Relaxed surfaces of NaO2Al7N6 (P2/m)

Miller indices refer to the conventional cell with roughly a = 5.0 Å, b = 3.1 Å, c = 22.4 Å, beta = 90.5°. A slab's termination, or an adsorbate's site, needn't be the most stable one. Unless it was free, the lattice is the bulk crystal's, which may come from another functional.

A (001) slab (14 Al, 12 N, 2 Na and 4 O atoms), relaxed in r2SCAN:
32
Lattice="3.0993 0 0 0 5.0638 0 0 0 35.2777" pbc="T T F"
Na 1.55 4.452 7.503
O 1.55 1.602 7.847
Al 0 1.993 8.669
O 0 3.754 8.835
N 0 1.259 10.42
Al 0 4.428 10.473
Al 1.55 1.881 11.296
N 1.55 3.81 11.326
N 1.55 1.768 13.181
Al 1.55 3.699 13.2
Al 0 1.152 14.034
N 0 4.316 14.058
N 0 1.784 15.835
Al 0 3.685 15.855
Al 1.55 1.166 16.693
N 1.55 4.302 16.702
N 1.55 1.262 18.575
Al 1.55 4.398 18.585
Al 0 1.879 19.423
N 0 3.78 19.443
N 0 1.248 21.22
Al 0 4.412 21.244
Al 1.55 1.865 22.077
N 1.55 3.796 22.097
N 1.55 1.754 23.951
Al 1.55 3.683 23.982
Al 0 1.136 24.804
N 0 4.305 24.858
O 0 1.811 26.443
Al 0 3.571 26.609
O 1.55 3.962 27.431
Na 1.55 1.112 27.774

A (100) slab (42 Al, 36 N, 6 Na and 12 O atoms), relaxed in r2SCAN:
96
Lattice="3.0993 0 0 0 22.3627 0 0 0 28.3661" pbc="T T F"
Na 1.55 0.786 7.639
N 0 18.391 7.717
N 0 7.525 7.886
N 1.55 10.242 7.889
O 1.55 21.022 7.949
Al 1.55 11.959 8.03
Al 0 14.789 7.974
Al 0 3.955 8.143
N 1.55 15.655 8.144
Al 0 9.311 8.234
N 0 12.978 8.195
Al 1.55 17.63 8.172
O 0 2.241 8.339
N 1.55 4.817 8.278
Al 1.55 6.771 8.317
Al 0 20.132 8.254
Al 0 2.097 10.144
O 0 20.054 10.068
Al 0 12.993 10.179
Al 1.55 15.74 10.154
N 1.55 17.526 10.21
Al 1.55 4.869 10.296
N 0 9.357 10.257
N 1.55 6.666 10.357
O 1.55 1.324 10.543
Na 1.55 21.425 10.536
N 1.55 12.124 10.638
N 0 14.802 10.632
N 0 3.895 10.726
Al 1.55 10.199 10.739
Al 0 18.432 10.684
Al 0 7.581 10.81
Al 1.55 12.139 12.612
Al 0 14.848 12.579
N 0 18.47 12.614
Al 0 3.995 12.675
N 0 7.629 12.75
N 1.55 10.294 12.721
Na 1.55 0.938 12.833
O 1.55 21.064 12.895
N 0 13.042 13.142
N 1.55 15.719 13.114
N 1.55 4.884 13.206
Al 1.55 17.605 13.191
O 0 2.377 13.333
Al 1.55 6.764 13.292
Al 0 9.43 13.29
Al 0 20.218 13.261
O 0 20.099 15.033
Al 0 2.258 15.105
Al 0 13.046 15.076
Al 1.55 15.712 15.074
Al 1.55 4.871 15.175
N 0 9.434 15.224
N 1.55 17.592 15.161
N 1.55 6.757 15.252
O 1.55 1.412 15.471
Na 1.55 21.538 15.533
N 1.55 12.182 15.645
N 0 14.847 15.617
Al 0 18.481 15.692
N 0 4.006 15.752
Al 0 7.628 15.787
Al 1.55 10.337 15.754
Al 1.55 12.277 17.627
Al 0 14.895 17.556
N 0 18.581 17.64
Al 0 4.044 17.682
N 0 7.674 17.734
N 1.55 10.352 17.728
Na 1.55 1.051 17.83
O 1.55 21.152 17.823
N 1.55 15.81 18.009
N 0 13.119 18.109
Al 1.55 17.607 18.07
N 1.55 4.95 18.156
Al 1.55 6.736 18.212
Al 0 9.483 18.187
Al 0 20.379 18.222
O 0 2.422 18.298
Al 1.55 15.705 20.049
O 0 20.235 20.028
Al 0 2.344 20.112
Al 0 13.165 20.132
N 1.55 17.659 20.088
Al 1.55 4.846 20.194
N 1.55 6.821 20.222
N 0 9.498 20.171
Al 0 18.521 20.224
Al 1.55 10.516 20.336
O 1.55 1.454 20.417
Al 0 7.687 20.392
N 1.55 12.234 20.477
N 0 14.951 20.48
N 0 4.085 20.649
Na 1.55 21.69 20.727

A (011) slab (56 Al, 48 N, 8 Na and 16 O atoms), relaxed in r2SCAN with the first 48 atoms held:
128
Lattice="5.0638 0 0 -0.5003 22.5709 0 0 0 26.9253" pbc="T T F"
Al 1.364 15.684 11.22
N 3.296 15.703 11.222
N 1.255 17.54 11.477
Al 3.183 17.568 11.481
Al 0.652 7.501 11.65
N 3.816 7.525 11.653
N 1.284 9.285 11.897
Al 3.185 9.305 11.9
O 3.454 21.006 11.958
Na 0.667 21.417 12.015
Na 3.896 0.728 12.275
O 1.109 1.139 12.332
Al 1.379 12.84 12.39
N 3.28 12.86 12.393
N 0.748 14.621 12.637
Al 3.912 14.644 12.64
Al 1.381 4.577 12.809
N 3.309 4.606 12.813
N 1.267 6.442 13.068
Al 3.2 6.461 13.07
Al 0.64 18.18 13.13
N 3.807 18.227 13.137
O 1.314 19.796 13.354
Al 3.068 19.948 13.375
Al 0.665 9.922 13.55
N 3.801 9.932 13.551
N 0.762 11.787 13.809
Al 3.898 11.797 13.81
Al 1.496 1.772 13.985
O 3.249 1.923 14.006
N 0.756 3.493 14.223
Al 3.923 3.54 14.23
Al 1.364 15.258 14.29
N 3.296 15.277 14.292
N 1.255 17.114 14.547
Al 3.183 17.143 14.551
Al 0.652 7.075 14.72
N 3.816 7.099 14.723
N 1.284 8.859 14.967
Al 3.185 8.88 14.97
O 3.454 20.58 15.027
Na 0.667 20.992 15.085
Na 3.896 0.302 15.345
O 1.109 0.714 15.402
Al 1.379 12.414 15.46
N 3.28 12.435 15.463
N 0.748 14.195 15.707
Al 3.912 14.219 15.71
N 3.824 10.801 7.399
O 3.223 2.875 7.592
Al 0.587 10.882 7.559
N 0.737 12.68 7.665
Al 3.959 12.564 7.81
Al 1.597 2.813 8.124
N 0.729 4.353 8.138
N 3.261 16.125 8.157
Al 4.041 4.233 8.281
Al 1.423 16.2 8.315
N 1.271 17.997 8.409
N 3.841 7.939 8.599
Al 3.109 17.9 8.573
Na 0.718 21.567 8.622
Al 3.221 9.683 8.718
Al 0.531 8.02 8.795
N 1.308 9.691 8.773
Na 3.923 1.083 9.024
O 3.549 21.535 9.033
O 1.167 1.577 9.25
Al 1.367 13.291 9.268
N 3.258 13.307 9.326
Al 3.896 15.1 9.526
N 0.724 15.044 9.561
Al 1.363 5.036 9.743
N 3.287 5.019 9.734
N 1.291 6.881 9.993
Al 3.218 6.908 9.957
Al 0.65 18.644 10.024
N 3.823 18.668 10.075
O 1.334 20.232 10.27
Al 3.092 20.456 10.273
Al 0.664 10.372 10.491
N 3.796 10.351 10.459
N 0.764 12.225 10.729
Al 3.888 12.22 10.738
O 3.265 2.365 10.844
Al 1.508 2.167 10.936
N 0.764 3.923 11.153
Al 3.932 3.956 11.191
Al 1.374 4.138 15.887
N 3.313 4.168 15.885
N 1.263 6.019 16.147
Al 3.197 6.005 16.131
Al 0.632 17.765 16.17
N 3.801 17.797 16.209
Al 3.057 19.553 16.424
O 1.3 19.354 16.518
N 3.82 9.499 16.625
Al 0.681 9.472 16.667
Al 3.888 11.346 16.914
N 0.75 11.353 16.888
Al 1.472 1.251 17.087
O 3.23 1.471 17.087
N 0.74 3.03 17.28
Al 3.916 3.055 17.336
Al 1.347 14.83 17.408
N 3.286 14.843 17.384
N 1.278 16.706 17.638
Al 3.211 16.684 17.628
N 3.842 6.691 17.843
Al 3.063 8.36 17.826
Al 0.69 6.686 17.893
N 1.308 8.432 18.014
O 3.399 20.151 18.106
O 1.015 0.181 18.334
Na 0.642 20.638 18.333
Al 1.475 12.168 18.368
N 3.245 12.007 18.516
Al 4.013 13.627 18.571
Na 3.846 0.151 18.745
Al 1.45 3.797 18.781
N 0.717 13.759 18.767
N 3.293 3.697 18.947
Al 3.128 5.489 19.05
Al 0.524 17.507 19.084
N 1.299 5.561 19.201
N 3.838 17.382 19.229
Al 2.97 18.921 19.237
O 1.345 18.862 19.771

A (012) slab (56 Al, 48 N, 8 Na and 16 O atoms), relaxed in r2SCAN with the first 47 atoms held:
128
Lattice="5.0638 0 0 -0.5003 23.2005 0 0 0 26.5969" pbc="T T F"
Al 1.379 13.319 11.18
N 3.28 13.339 11.186
Al 1.496 2.138 11.296
O 3.249 2.285 11.337
N 0.748 15.052 11.661
Al 3.912 15.075 11.667
N 0.756 3.812 11.761
Al 3.923 3.858 11.773
O 3.454 21.471 11.832
Al 0.665 10.274 11.944
N 3.801 10.284 11.947
Na 0.667 21.871 11.943
N 0.762 12.088 12.447
Al 3.898 12.098 12.45
Na 3.896 0.501 12.451
O 1.109 0.901 12.562
Al 0.64 18.514 12.621
N 3.807 18.56 12.633
Al 0.652 7.297 12.727
N 3.816 7.321 12.733
O 1.314 20.087 13.057
Al 3.068 20.234 13.098
N 1.284 9.033 13.208
Al 3.185 9.053 13.214
Al 1.364 15.465 13.383
N 3.296 15.484 13.388
Al 1.381 4.246 13.489
N 3.309 4.274 13.497
N 1.255 17.271 13.884
Al 3.183 17.299 13.892
N 1.267 6.061 13.992
Al 3.2 6.079 13.997
Al 1.379 12.491 14.167
N 3.28 12.511 14.172
Al 1.496 1.31 14.283
O 3.249 1.457 14.324
N 0.748 14.224 14.647
N 0.756 2.984 14.747
Al 3.912 14.247 14.654
Al 3.923 3.03 14.76
O 3.454 20.643 14.819
Al 0.665 9.446 14.931
N 3.801 9.456 14.933
Na 0.667 21.043 14.93
N 0.762 11.26 15.434
Al 3.898 11.27 15.436
Na 3.396 22.874 15.437
N 3.261 17.195 7.432
N 3.312 5.999 7.506
Al 1.432 17.248 7.589
Al 1.484 6.024 7.681
N 1.265 19.01 7.923
N 1.304 7.787 8.031
Al 3.109 18.889 8.076
O 3.264 3.154 8.167
Al 3.149 7.686 8.152
N 3.252 14.207 8.22
Al 1.504 14.256 8.413
Al 1.639 3.072 8.622
N 0.716 15.898 8.63
Al 3.87 15.91 8.582
Na 0.709 22.449 8.568
N 0.758 4.666 8.724
Al 3.925 4.729 8.667
N 3.825 11.116 8.978
O 3.545 22.394 8.994
Al 0.541 11.14 9.165
Na 3.934 1.292 9.342
N 0.761 12.937 9.426
Al 3.833 12.937 9.371
O 1.116 1.767 9.582
Al 0.644 19.418 9.61
Al 0.668 8.165 9.702
N 3.822 19.434 9.668
N 3.844 8.181 9.763
O 1.332 20.953 10.062
Al 3.089 21.173 10.095
N 1.309 9.874 10.225
Al 3.201 9.931 10.198
Al 1.367 16.333 10.415
N 3.3 16.321 10.401
Al 1.372 5.111 10.548
N 3.308 5.089 10.458
N 1.249 18.12 10.896
Al 3.189 18.151 10.9
N 1.272 6.913 10.998
Al 3.212 6.909 11.01
O 1.128 0.064 15.468
Al 0.629 17.691 15.576
N 3.799 17.719 15.621
Al 0.65 6.452 15.717
N 3.807 6.465 15.723
O 1.298 19.216 16.119
Al 3.05 19.431 16.062
N 1.271 8.194 16.204
Al 3.17 8.191 16.188
Al 1.345 14.604 16.405
N 3.269 14.633 16.375
Al 1.353 3.341 16.52
N 3.276 3.41 16.474
N 1.275 16.441 16.879
Al 3.199 16.427 16.863
N 1.267 5.19 16.975
Al 3.195 5.179 17.015
N 3.248 11.695 17.204
Al 1.4 0.392 17.287
Al 1.332 11.684 17.25
O 3.171 0.591 17.435
Al 4.029 13.357 17.419
Al 4.019 2.063 17.456
N 0.702 2.082 17.642
N 0.72 13.4 17.612
O 3.373 19.753 17.827
Al 0.729 8.604 18.017
N 3.771 8.582 17.963
Na 0.627 20.156 18.09
Al 4.015 10.371 18.214
O 0.445 22.23 18.205
N 0.727 10.405 18.39
Al 0.518 16.992 18.433
Al 0.541 5.797 18.551
N 3.83 16.858 18.553
N 3.839 5.615 18.687
Na 3.321 22.088 18.653
Al 2.956 18.377 18.779
Al 3.064 7.201 18.967
N 1.302 7.3 19.178
O 1.335 18.237 19.309

A (013) slab (56 Al, 48 N, 8 Na and 16 O atoms), relaxed in r2SCAN with the first 48 atoms held:
128
Lattice="5.0638 0 0 -0.5003 24.2135 0 0 0 26.5715" pbc="T T F"
Al 1.364 18.587 11.125
N 3.296 18.605 11.132
Na 3.896 2.662 11.215
O 1.109 3.046 11.375
O 1.314 23.214 11.371
Al 3.068 23.355 11.43
Al 1.379 15.539 11.536
N 3.28 15.558 11.544
N 1.255 20.317 11.844
Al 0.665 12.423 11.918
N 3.801 12.432 11.922
Al 3.183 20.344 11.856
N 0.748 17.199 12.226
Al 3.912 17.221 12.235
Al 0.652 9.372 12.328
N 3.816 9.395 12.337
N 0.762 14.161 12.641
Al 3.898 14.171 12.645
Al 1.381 6.25 12.707
N 3.309 6.277 12.719
N 1.284 11.035 13.019
Al 3.185 11.055 13.027
Al 1.496 3.239 13.133
O 3.249 3.38 13.192
O 3.454 23.548 13.188
Na 0.667 23.932 13.348
N 1.267 7.989 13.431
Al 3.2 8.007 13.438
Al 0.64 20.517 13.606
N 3.807 20.561 13.624
N 0.756 4.843 13.801
Al 3.923 4.887 13.819
Al 1.364 17.397 13.987
N 3.296 17.415 13.994
Na 3.896 1.472 14.077
O 1.109 1.856 14.237
O 1.314 22.024 14.233
Al 3.068 22.165 14.291
Al 1.379 14.349 14.397
N 3.28 14.368 14.405
N 1.255 19.127 14.706
Al 3.183 19.154 14.717
Al 0.665 11.233 14.78
N 3.801 11.242 14.784
N 0.748 16.009 15.088
Al 3.912 16.031 15.097
Al 0.652 8.182 15.189
N 3.816 8.204 15.199
O 3.229 6.002 7.21
Na 1.246 2.107 7.366
Al 1.609 5.794 7.721
O 4.14 1.916 7.847
N 3.868 23.043 8.027
N 0.734 7.272 8.135
Na 3.941 3.957 8.195
Al 4.046 7.125 8.237
Al 0.544 23.037 8.201
N 3.282 19.853 8.323
O 1.905 0.276 8.369
O 1.197 4.311 8.497
Al 1.507 19.846 8.498
Al 3.671 0.447 8.574
N 3.262 16.786 8.709
Al 1.514 16.799 8.893
Al 3.26 21.604 8.936
N 1.261 21.567 9
N 3.82 13.639 9.098
Al 0.528 13.636 9.267
N 0.725 18.402 9.325
Al 3.878 18.432 9.276
N 3.84 10.573 9.496
Al 0.53 10.589 9.694
Al 3.831 15.384 9.701
N 3.288 7.469 9.849
N 0.767 15.38 9.752
Al 1.364 7.48 9.867
N 1.31 12.213 10.111
Al 3.224 12.228 10.069
Al 1.514 4.403 10.291
O 3.265 4.624 10.263
O 3.928 0.536 10.419
Na 1.174 0.957 10.396
Al 3.216 9.231 10.547
N 1.293 9.2 10.573
Al 0.615 21.726 10.787
N 3.805 21.738 10.791
N 0.764 6.047 10.94
Al 3.935 6.069 10.989
N 0.766 12.973 15.494
Al 3.91 12.972 15.469
Al 1.374 5.034 15.57
N 3.314 5.065 15.577
N 1.277 9.846 15.87
Al 3.162 9.847 15.861
Al 1.475 1.94 15.996
O 3.452 22.355 16.037
O 3.232 2.152 16.052
N 1.262 6.788 16.288
Al 3.196 6.776 16.275
Na 0.629 22.797 16.315
Al 0.646 19.298 16.536
N 3.807 19.381 16.535
N 0.74 3.61 16.631
Al 3.919 3.618 16.691
Al 2.927 20.955 16.841
Al 1.291 16.174 16.921
N 3.292 16.199 16.884
O 1.02 0.606 16.96
O 1.293 20.805 17.235
Al 1.342 13.147 17.342
N 3.251 13.167 17.281
Na 3.858 0.512 17.38
Al 3.028 17.935 17.374
N 1.255 17.915 17.527
N 3.791 10.003 17.648
Al 0.727 9.999 17.715
Al 4.039 14.769 17.726
N 0.721 14.783 17.922
Al 0.689 6.961 18.147
N 3.843 6.978 18.1
Al 4.031 11.744 18.13
Al 1.452 3.943 18.28
N 0.738 11.742 18.312
N 3.297 3.804 18.418
Al 3.053 8.583 18.511
N 1.305 8.603 18.71
Al 3.129 5.512 18.968
N 1.3 5.543 19.128

A (012) slab (56 Al, 48 N, 8 Na and 16 O atoms), relaxed in r2SCAN with the first 52 atoms held:
128
Lattice="5.0638 0 0 -0.5003 23.2005 0 0 0 27.3805" pbc="T T F"
Al 1.496 2.138 11.296
O 3.249 2.285 11.337
N 0.748 15.052 11.661
Al 3.912 15.075 11.667
N 0.756 3.812 11.761
Al 3.923 3.858 11.773
O 3.454 21.471 11.832
Al 0.665 10.274 11.944
N 3.801 10.284 11.947
Na 0.667 21.871 11.943
N 0.762 12.088 12.447
Al 3.898 12.098 12.45
Na 3.896 0.501 12.451
O 1.109 0.901 12.562
Al 0.64 18.514 12.621
N 3.807 18.56 12.633
Al 0.652 7.297 12.727
N 3.816 7.321 12.733
O 1.314 20.087 13.057
Al 3.068 20.234 13.098
N 1.284 9.033 13.208
Al 3.185 9.053 13.214
Al 1.364 15.465 13.383
N 3.296 15.484 13.388
Al 1.381 4.246 13.489
N 3.309 4.274 13.497
N 1.255 17.271 13.884
Al 3.183 17.299 13.892
N 1.267 6.061 13.992
Al 3.2 6.079 13.997
Al 1.379 12.491 14.167
N 3.28 12.511 14.172
Al 1.496 1.31 14.283
O 3.249 1.457 14.324
N 0.748 14.224 14.647
N 0.756 2.984 14.747
Al 3.912 14.247 14.654
Al 3.923 3.03 14.76
O 3.454 20.643 14.819
Al 0.665 9.446 14.931
N 3.801 9.456 14.933
Na 0.667 21.043 14.93
N 0.762 11.26 15.434
Al 3.898 11.27 15.436
Na 3.396 22.874 15.437
O 1.109 0.073 15.548
Al 0.64 17.686 15.607
N 3.807 17.732 15.62
Al 0.652 6.469 15.714
N 3.816 6.492 15.72
O 1.314 19.259 16.043
Al 3.068 19.406 16.084
N 3.266 17.197 7.433
Al 1.437 17.249 7.589
N 1.269 19.012 7.921
O 3.22 3.278 8.072
Al 3.113 18.891 8.075
N 3.26 14.212 8.228
Al 1.513 14.259 8.424
Al 1.592 3.15 8.581
N 0.722 15.902 8.632
Al 3.876 15.913 8.584
Na 0.714 22.491 8.596
N 0.725 4.674 8.816
Al 4.036 4.537 8.927
N 3.829 11.137 9
O 3.549 22.418 9.011
Al 0.538 11.163 9.174
Na 3.91 1.312 9.305
Al 3.838 12.945 9.385
O 1.173 1.784 9.546
N 0.774 12.949 9.45
Al 0.647 19.424 9.607
N 3.824 19.442 9.666
N 3.84 8.136 9.769
Al 0.53 8.182 9.963
Al 3.228 9.856 10.133
O 1.334 20.962 10.056
Al 3.091 21.18 10.095
N 1.313 9.841 10.179
Al 1.369 16.338 10.416
N 3.303 16.325 10.404
Al 1.353 5.109 10.509
N 3.278 5.092 10.481
N 1.25 18.125 10.894
Al 3.191 18.156 10.9
N 1.289 6.901 11.003
Al 3.214 6.934 10.975
Al 1.401 13.337 11.207
N 3.287 13.338 11.194
N 1.276 8.207 16.186
Al 3.162 8.207 16.174
Al 1.35 14.61 16.406
N 3.274 14.644 16.377
Al 1.373 3.388 16.481
N 3.313 3.42 16.486
Al 3.211 16.436 16.872
N 1.286 16.453 16.9
N 1.261 5.22 16.977
Al 3.195 5.206 16.964
Al 1.336 11.689 17.247
N 3.25 11.704 17.201
Al 1.472 0.364 17.285
O 3.23 0.583 17.325
Al 4.034 13.362 17.417
N 0.724 13.408 17.611
N 0.74 2.102 17.715
Al 3.917 2.12 17.774
O 3.391 19.76 17.835
N 3.789 8.595 17.931
Al 0.726 8.599 17.995
Na 0.654 20.233 18.075
Al 4.026 10.382 18.207
N 0.734 10.408 18.38
O 0.515 22.326 18.369
Al 0.527 17.008 18.454
N 3.838 16.87 18.565
N 3.842 5.643 18.748
Al 0.687 5.631 18.797
Al 2.972 18.395 18.8
Na 3.349 22.253 18.784
Al 3.051 7.285 18.956
N 1.303 7.333 19.152
Al 1.45 2.653 19.305
O 1.343 18.267 19.309
N 3.294 2.533 19.46
Al 3.127 4.295 19.791
N 1.297 4.347 19.948

A (011) slab (56 Al, 48 N, 8 Na and 16 O atoms), relaxed in r2SCAN with the first 48 atoms held:
128
Lattice="5.0638 0 0 -0.5003 22.5709 0 0 0 26.8391" pbc="T T F"
N 1.267 6.868 11.272
Al 3.2 6.887 11.275
Al 0.64 18.605 11.335
N 3.807 18.652 11.341
O 1.314 20.222 11.559
Al 3.068 20.373 11.58
Al 0.665 10.348 11.755
N 3.801 10.358 11.756
N 0.762 12.213 12.013
Al 3.898 12.223 12.015
Al 1.496 2.198 12.189
O 3.249 2.349 12.21
N 0.756 3.919 12.428
Al 3.923 3.966 12.434
Al 1.364 15.684 12.494
N 3.296 15.703 12.497
N 1.255 17.54 12.752
Al 3.183 17.568 12.756
Al 0.652 7.501 12.924
N 3.816 7.525 12.928
N 1.284 9.285 13.172
Al 3.185 9.305 13.175
O 3.454 21.006 13.232
Na 0.667 21.417 13.289
Na 3.896 0.728 13.55
O 1.109 1.139 13.607
Al 1.379 12.84 13.665
N 3.28 12.86 13.667
N 0.748 14.621 13.911
Al 3.912 14.644 13.915
Al 1.381 4.577 14.084
N 3.309 4.606 14.088
N 1.267 6.442 14.342
Al 3.2 6.461 14.345
Al 0.64 18.18 14.405
N 3.807 18.227 14.411
O 1.314 19.796 14.629
Al 3.068 19.948 14.65
Al 0.665 9.922 14.825
N 3.801 9.932 14.826
N 0.762 11.787 15.083
Al 3.898 11.797 15.085
Al 1.496 1.772 15.259
O 3.249 1.923 15.28
N 0.756 3.493 15.498
Al 3.923 3.54 15.504
Al 1.364 15.258 15.564
N 3.296 15.277 15.567
Na 3.868 1.938 7.134
N 3.25 13.75 7.509
Al 1.49 13.874 7.71
N 0.722 15.5 7.776
O 0.824 1.468 7.87
N 3.266 5.441 7.93
Al 4.022 15.303 7.942
Al 1.431 5.491 8.136
O 1.386 20.572 8.099
N 1.286 7.309 8.217
Al 3.125 7.196 8.346
N 3.862 19.03 8.305
Al 0.547 19.113 8.452
N 3.831 10.775 8.699
Al 2.988 20.515 8.687
Al 3.833 12.605 8.834
Al 0.552 10.819 8.883
N 0.779 12.647 8.884
O 3.142 2.782 9.048
Al 1.393 2.499 9.111
N 0.702 4.303 9.334
Al 3.87 4.36 9.302
Al 1.362 16.131 9.381
N 3.294 16.12 9.423
Na 0.544 22.246 9.409
N 1.301 17.993 9.66
Al 3.233 17.955 9.679
Al 0.66 7.92 9.816
N 3.831 7.967 9.857
N 1.306 9.709 10.106
Al 3.201 9.747 10.062
O 3.411 21.407 10.106
Na 3.877 1.195 10.404
O 1.074 1.568 10.629
Al 1.388 13.273 10.598
N 3.288 13.275 10.572
N 0.754 15.06 10.826
Al 3.912 15.048 10.86
Al 1.372 4.981 11.005
N 3.302 5.027 11.007
N 1.262 17.118 15.832
Al 3.192 17.165 15.834
Al 0.652 7.097 15.979
N 3.81 7.085 16.013
Al 3.175 8.873 16.241
O 3.49 20.577 16.21
N 1.276 8.871 16.267
Na 0.687 20.95 16.436
O 1.152 0.739 16.733
N 3.257 12.436 16.733
Al 1.363 12.399 16.778
N 0.732 14.179 16.982
Al 3.904 14.225 17.023
Al 1.331 4.19 17.16
N 3.262 4.152 17.179
N 1.27 6.026 17.416
Na 3.52 22.47 17.43
Al 3.202 6.014 17.458
Al 0.694 17.785 17.537
N 3.861 17.842 17.505
Al 3.17 19.646 17.728
O 1.422 19.363 17.791
Al 0.73 9.54 18.005
N 3.785 9.498 17.955
Al 4.011 11.326 17.956
N 0.732 11.37 18.14
Al 1.576 1.63 18.152
Al 4.017 3.033 18.387
N 0.701 3.116 18.534
Al 1.438 14.95 18.494
N 3.277 14.836 18.622
O 3.177 1.573 18.74
Al 3.133 16.654 18.703
Al 0.541 6.842 18.897
N 1.297 16.705 18.909
O 3.74 20.677 18.97
N 3.842 6.645 19.064
Al 3.074 8.271 19.129
N 1.313 8.395 19.33
Na 0.696 20.207 19.705

A (011) slab (56 Al, 48 N, 8 Na and 16 O atoms), relaxed in r2SCAN with the first 48 atoms held:
128
Lattice="5.0638 0 0 -0.5003 22.5709 0 0 0 26.9311" pbc="T T F"
Al 0.665 10.348 11.221
N 3.801 10.358 11.222
N 0.762 12.213 11.48
Al 3.898 12.223 11.481
Al 1.496 2.198 11.656
O 3.249 2.349 11.677
N 0.756 3.919 11.894
Al 3.923 3.966 11.901
Al 1.364 15.684 11.961
N 3.296 15.703 11.963
N 1.255 17.54 12.218
Al 3.183 17.568 12.222
Al 0.652 7.501 12.391
N 3.816 7.525 12.394
N 1.284 9.285 12.638
Al 3.185 9.305 12.641
O 3.454 21.006 12.699
Na 0.667 21.417 12.756
Na 3.896 0.728 13.016
O 1.109 1.139 13.073
Al 1.379 12.84 13.131
N 3.28 12.86 13.134
N 0.748 14.621 13.378
Al 3.912 14.644 13.381
Al 1.381 4.577 13.55
N 3.309 4.606 13.554
N 1.267 6.442 13.809
Al 3.2 6.461 13.811
Al 0.64 18.18 13.871
N 3.807 18.227 13.878
O 1.314 19.796 14.095
Al 3.068 19.948 14.116
Al 0.665 9.922 14.291
N 3.801 9.932 14.292
N 0.762 11.787 14.55
Al 3.898 11.797 14.551
Al 1.496 1.772 14.726
O 3.249 1.923 14.747
N 0.756 3.493 14.964
Al 3.923 3.54 14.971
Al 1.364 15.258 15.031
N 3.296 15.277 15.033
N 1.255 17.114 15.288
Al 3.183 17.143 15.292
Al 0.652 7.075 15.461
N 3.816 7.099 15.464
N 1.284 8.859 15.708
Al 3.185 8.88 15.711
N 3.293 5.499 7.38
Al 1.465 5.56 7.547
N 1.296 7.353 7.66
O 1.358 20.731 7.733
Al 3.14 7.26 7.803
N 3.852 19.154 7.779
Al 0.533 19.226 7.968
N 3.831 10.774 8.14
Al 2.996 20.623 8.226
Al 0.603 10.861 8.308
O 3.25 2.765 8.435
N 0.737 12.669 8.402
Al 3.964 12.546 8.544
Al 3.907 4.413 8.71
Al 1.604 2.758 8.84
N 0.739 4.351 8.769
N 3.273 16.137 8.913
Al 1.486 16.17 9.092
N 1.262 18.009 9.091
Al 3.266 17.955 9.083
Al 0.667 7.96 9.27
N 3.842 7.974 9.325
Al 3.203 9.763 9.534
N 1.31 9.718 9.552
Na 0.661 21.916 9.581
O 3.421 21.489 9.678
Na 3.91 1.195 9.876
O 1.112 1.572 9.998
Al 1.363 13.265 10.021
N 3.259 13.304 10.051
N 0.725 15.052 10.294
Al 3.893 15.091 10.282
N 3.303 5.002 10.429
Al 1.37 5.047 10.524
N 1.271 6.888 10.718
Al 3.213 6.89 10.748
Al 0.626 18.611 10.844
N 3.802 18.66 10.782
O 1.305 20.242 10.901
Al 3.063 20.369 11.108
O 3.471 20.572 15.695
O 1.125 0.739 16.08
Na 0.638 21.048 16.052
Al 1.379 12.423 16.208
N 3.284 12.416 16.202
Na 3.888 0.226 16.317
N 0.754 14.189 16.456
Al 3.92 14.212 16.455
N 3.287 4.164 16.614
Al 1.364 4.096 16.682
N 1.275 5.997 16.874
Al 3.205 5.993 16.924
N 3.826 17.799 16.92
Al 0.647 17.765 16.995
O 1.343 19.34 17.16
Al 3.085 19.593 17.203
Al 0.681 9.487 17.417
N 3.811 9.49 17.375
N 0.755 11.342 17.625
Al 3.886 11.339 17.666
Al 4.029 2.971 17.803
Al 1.419 1.286 17.858
O 3.18 1.524 18.018
N 0.713 3.015 17.966
N 3.309 14.843 18.147
Al 3.059 16.689 18.14
Al 1.301 14.87 18.207
N 1.275 16.681 18.326
Al 0.555 6.813 18.363
N 3.849 6.663 18.514
Al 3.085 8.286 18.574
O 3.52 20.286 18.684
N 1.316 8.4 18.757
O 0.493 22.567 18.88
Al 1.48 12.165 19.11
Na 0.704 20.385 19.103
N 3.246 11.992 19.257
Al 4.014 13.617 19.327
Na 3.355 22.374 19.389
N 0.712 13.722 19.526
